Relaxed crystal structures

TaSe4 (P4/mcc), relaxed in r2SCAN:
{"group": "P4/mcc", "cell": {"a": 5.968, "c": 6.433}, "sites": [["Ta", "2a", 0, 0, 0.25], ["Se", "8m", 0.1338, 0.3333, 0]]}

TaS4 (P4/mcc), relaxed in r2SCAN:
{"group": "P4/mcc", "cell": {"a": 5.536, "c": 6.144}, "sites": [["Ta", "2a", 0, 0, 0.25], ["S", "8m", 0.1255, 0.3477, 0]]}

TaTe4 (P4/mcc), relaxed in PBEsol:
{"group": "P4/mcc", "cell": {"a": 6.502, "c": 6.776}, "sites": [["Ta", "2a", 0, 0, 0.25], ["Te", "8m", 0.1445, 0.3247, 0]]}
